Relaxed surfaces of Pd2Se2PoSRb4 (Pmm2)

Miller indices refer to the conventional cell with roughly a = 3.8 Å, b = 10.3 Å, c = 7.6 Å. A slab's termination, or an adsorbate's site, needn't be the most stable one. Unless it was free, the lattice is the bulk crystal's, which may come from another functional.

A (011) slab (6 Pd, 3 Po, 12 Rb, 3 S and 6 Se atoms), relaxed in r2SCAN+rVV10 with the first 10 atoms held:
30
Lattice="3.8215 0 0 0 12.8024 0 0 0 32.0628" pbc="T T F"
Rb 1.911 2.759 14.092
Rb 0 9.028 14.297
Se 1.911 11.844 14.525
S 0 5.599 14.733
Pd 0 0.004 15.81
Pd 1.911 6.507 15.946
Po 1.911 1.134 17.319
Se 0 7.494 17.264
Rb 0 4.215 17.902
Rb 1.911 10.383 17.97
Rb 0 4.372 8.074
Rb 1.911 11.094 8.058
Se 1.911 7.161 8.327
S 0 0.959 8.704
Pd 0 8.119 9.624
Pd 1.911 1.891 9.888
Po 1.911 9.288 11.13
Se 0 2.922 11.157
Rb 1.911 5.774 11.76
Rb 0 12.396 11.767
Rb 1.911 7.314 20.249
Rb 0 0.878 20.361
Se 1.911 3.79 20.801
S 0 10.189 20.838
Pd 1.911 11.132 22.017
Pd 0 4.727 22.154
Se 0 12.107 23.334
Rb 1.911 2.083 23.8
Po 1.911 5.707 23.786
Rb 0 8.858 23.875

A (010) slab (8 Pd, 4 Po, 16 Rb, 4 S and 8 Se atoms), relaxed in r2SCAN+rVV10:
40
Lattice="3.8215 0 0 0 15.3476 0 0 0 36.3954" pbc="T T F"
Po 1.911 1.91 7.646
Pd 0 0.11 8.198
Se 1.911 13.875 8.403
Rb 0 11.921 10.013
Rb 0 3.781 10.064
Rb 1.911 0.315 11.204
Rb 1.911 8.078 11.483
Se 0 5.7 12.909
Pd 1.911 4.036 13.02
S 0 2.508 13.124
S 0 10.125 13.062
Pd 1.911 11.646 13.074
Se 0 13.297 13.086
Rb 1.911 0.264 14.932
Rb 1.911 7.925 15.073
Rb 0 4.234 16.005
Rb 0 11.879 16.099
Po 1.911 1.912 18.141
Pd 0 0.02 18.185
Se 1.911 6.082 18.164
Pd 0 7.694 18.21
Se 1.911 13.756 18.232
Po 1.911 9.586 18.254
Rb 0 4.206 20.296
Rb 0 11.907 20.39
Rb 1.911 0.251 21.322
Rb 1.911 7.938 21.464
S 0 2.451 23.334
Pd 1.911 3.973 23.321
Se 0 5.623 23.309
S 0 10.182 23.271
Pd 1.911 11.71 23.376
Se 0 13.374 23.487
Rb 1.911 0.404 24.912
Rb 1.911 7.989 25.191
Rb 0 11.455 26.331
Rb 0 4.247 26.382
Se 1.911 6.201 27.993
Pd 0 7.783 28.198
Po 1.911 9.583 28.749

A (012) slab (6 Pd, 3 Po, 12 Rb, 3 S and 6 Se atoms), relaxed in r2SCAN+rVV10 with the first 12 atoms held:
30
Lattice="3.8215 0 0 0 21.8849 0 0 0 27.9083" pbc="T T F"
Rb 0 18.686 12.087
Rb 1.911 6.667 12.4
Po 1.911 10.26 12.772
Pd 1.911 15.803 12.962
Se 1.911 21.324 13.096
Rb 1.911 3.129 13.725
Rb 0 13.054 14.196
Se 0 16.38 14.504
Pd 0 0.002 14.6
S 0 5.674 15.137
Rb 0 9.089 15.681
Rb 1.911 18.955 15.993
S 0 3.25 8.246
Rb 0 6.503 8.468
Se 1.911 9.174 9.431
Pd 1.911 3.719 9.666
Rb 1.911 12.681 10.168
Rb 0 0.988 10.453
Pd 0 9.646 10.972
Se 0 4.215 11.195
S 0 15.277 11.564
Po 1.911 0.558 16.442
Pd 1.911 6.224 16.555
Se 1.911 11.682 16.761
Rb 1.911 14.925 17.192
Rb 0 3.555 17.634
Se 0 6.775 18.105
Pd 0 12.267 18.33
Rb 1.911 9.374 19.327
Po 1.911 12.931 20.131

A (001) slab (4 Pd, 2 Po, 8 Rb, 2 S and 4 Se atoms), relaxed in r2SCAN+rVV10 with the first 8 atoms held:
20
Lattice="3.8215 0 0 0 10.2477 0 0 0 30.6409" pbc="T T F"
Pd 0 0 13.132
Rb 1.911 3.235 13.409
Rb 1.911 7.013 13.409
Po 1.911 0 15.017
S 0 5.124 15.624
Pd 1.911 5.124 17.139
Rb 0 2.117 17.331
Rb 0 8.131 17.331
S 0 5.124 8.314
Rb 0 2.237 9.627
Rb 0 8.01 9.627
Pd 1.911 5.124 9.815
Se 0 5.124 11.425
Se 1.911 0 11.488
Se 0 5.124 18.818
Se 1.911 0 19.227
Rb 1.911 2.947 20.824
Rb 1.911 7.301 20.824
Pd 0 0 20.906
Po 1.911 0 22.83
